Relaxed structures from a DFT study of a free-standing (100) film of 2 cation layers cut from non-polar orthorhombic (Pbcn) ZrO2; indexed on a 5.0 × 5.6 × 5.2 Å cell, bare

They can include metastable forms, forms that only their symmetry keeps from distorting, and reference structures, such as a clean host or a free molecule. Many lattices were held, and may come from another functional. Learned potentials proposed many of the starting structures, and made any amorphous part.

A film (8 O and 4 Zr atoms), relaxed in r2SCAN+rVV10:
12
Lattice="5.183 0 0 0 5.615 0 0 0 18.1" pbc="T T F"
O 0.302 0.307 7.001
O 2.893 5.29 7
Zr 3.955 0.955 8.041
Zr 1.364 4.642 8.041
O 2.589 2.748 8.584
O 5.18 2.848 8.584
O 5.181 0.04 9.516
O 2.589 5.555 9.515
Zr 1.364 1.834 10.06
Zr 3.956 3.762 10.058
O 2.893 2.482 11.1
O 0.301 3.114 11.1

A film (8 O and 4 Zr atoms), relaxed in r2SCAN+rVV10:
12
Lattice="5.183 0 0 0 5.615 0 0 0 18.2" pbc="T T F"
O 4.672 0.621 7.008
O 2.08 3.429 7.008
Zr 3.326 2.046 7.726
Zr 0.735 4.853 7.726
O 2.174 0.497 8.385
O 4.765 3.305 8.385
O 3.011 2.321 9.815
O 0.42 5.129 9.815
Zr 1.859 0.773 10.474
Zr 4.45 3.58 10.474
O 0.514 2.197 11.192
O 3.105 5.004 11.192

A film (8 O and 4 Zr atoms), relaxed in r2SCAN+rVV10:
12
Lattice="5.183 0 0 0 5.615 0 0 0 18.2" pbc="T T F"
O 2.112 2.613 7.006
O 2.532 5.421 7.006
Zr 3.186 1.387 8.046
Zr 1.458 4.195 8.046
O 4.872 2.617 8.646
O 4.956 5.424 8.646
O 2.28 0.182 9.554
O 2.365 2.99 9.554
Zr 0.595 1.412 10.154
Zr 4.05 4.22 10.155
O 4.703 0.187 11.194
O 5.125 2.995 11.194
